Relaxed structures from a DFT study of the gas-phase abstraction Rh(Me-amd)(CO)2 + H → Rh(CH3NC(CH2)NCH3)(CO)2 + H2; Me-amd: N,N'-dimethylacetamidinate

They can include metastable forms and fragments. Learned potentials proposed many of the starting structures.

A free molecule (6 C, 8 H, 2 N, 2 O and 1 Rh atoms, doublet), relaxed in ωB97X-D3(BJ):
19
pbc="F F F"
Rh -0.984 1.206 -0.352
C 1.425 -1.711 0.458
H 1.134 -2.738 0.236
H 2.293 -1.542 1.097
C 0.683 -0.603 -0.081
N -0.407 -0.712 -0.855
C -1.071 -1.97 -1.098
H -0.39 -2.708 -1.557
H -1.896 -1.807 -1.806
H -1.499 -2.419 -0.182
N 0.951 0.69 0.153
C 1.926 1.122 1.126
H 2.007 2.218 1.087
H 2.928 0.714 0.907
H 1.658 0.842 2.163
C -1.078 2.961 0.287
O -1.096 4.025 0.702
C -2.753 1.232 -0.956
O -3.832 1.201 -1.328

The reactants' complex (6 C, 10 H, 2 N, 2 O and 1 Rh atoms, doublet), relaxed in ωB97X-D3(BJ):
21
pbc="F F F"
Rh -1.035 1.201 -0.431
C 1.829 1.251 1.085
H 2.317 0.754 1.941
H 2.508 1.188 0.215
H 1.715 2.313 1.346
N 0.527 0.688 0.815
C 0.323 -0.608 0.602
C 1.341 -1.688 0.821
H 1.94 -1.814 -0.096
H 0.859 -2.648 1.046
H 2.023 -1.43 1.641
N -0.883 -0.793 0.075
C -1.292 -2.027 -0.554
H -0.742 -2.229 -1.491
H -2.362 -1.97 -0.798
H -1.155 -2.89 0.121
C -0.857 3.09 -0.479
O -0.657 4.211 -0.555
C -2.654 1.204 -1.42
O -3.579 1.143 -2.086
H -0.165 1.054 -1.798
